Relaxed structures from a DFT study of the gas-phase ligand exchange NbF5 + AlCl3 → NbClF4 + AlCl2F

They can include metastable forms and fragments. Learned potentials proposed many of the starting structures.

A free molecule (5 F and 1 Nb atoms, singlet), relaxed in ωB97X-D3(BJ):
6
pbc="F F F"
Nb 0 0.001 0.001
F 0.199 1.24 1.382
F 0.194 -1.372 1.201
F 1.474 0.698 -0.837
F -0.2 -1.239 -1.381
F -1.667 0.671 -0.365

A free molecule (1 Cl, 4 F and 1 Nb atoms, singlet), relaxed in ωB97X-D3(BJ):
6
pbc="F F F"
Nb -0.045 0.005 -0.014
Cl 2.104 -0.213 0.617
F -0.403 1.243 -1.321
F 0.053 -1.285 -1.358
F -0.442 1.322 1.244
F -1.267 -1.072 0.833

The products' complex (1 Al, 3 Cl, 5 F and 1 Nb atoms, singlet), relaxed in ωB97X-D3(BJ):
10
pbc="F F F"
Nb -0.765 0.639 -0.812
F -2.394 1.376 -0.482
F 0.202 2.04 -0.096
F 1.067 -0.378 -0.553
F -1.398 -1.08 -1.044
F -0.567 -0.072 1.191
Al 1.021 -0.878 1.166
Cl 0.824 -2.935 1.324
Cl -0.404 1.11 -2.969
Cl 2.415 0.179 2.277

An intermediate (1 Al, 3 Cl, 5 F and 1 Nb atoms, singlet), relaxed in ωB97X-D3(BJ):
10
pbc="F F F"
Nb -0.376 0.482 -1.224
F -0.688 1.982 -0.188
F -0.913 -0.495 0.558
F 0.524 1.338 -2.553
F 0.105 -1.233 -1.715
F -2.069 0.38 -1.891
Al 0.472 -0.67 1.67
Cl 0.982 -2.672 1.843
Cl 1.776 0.354 0.165
Cl 0.187 0.535 3.334
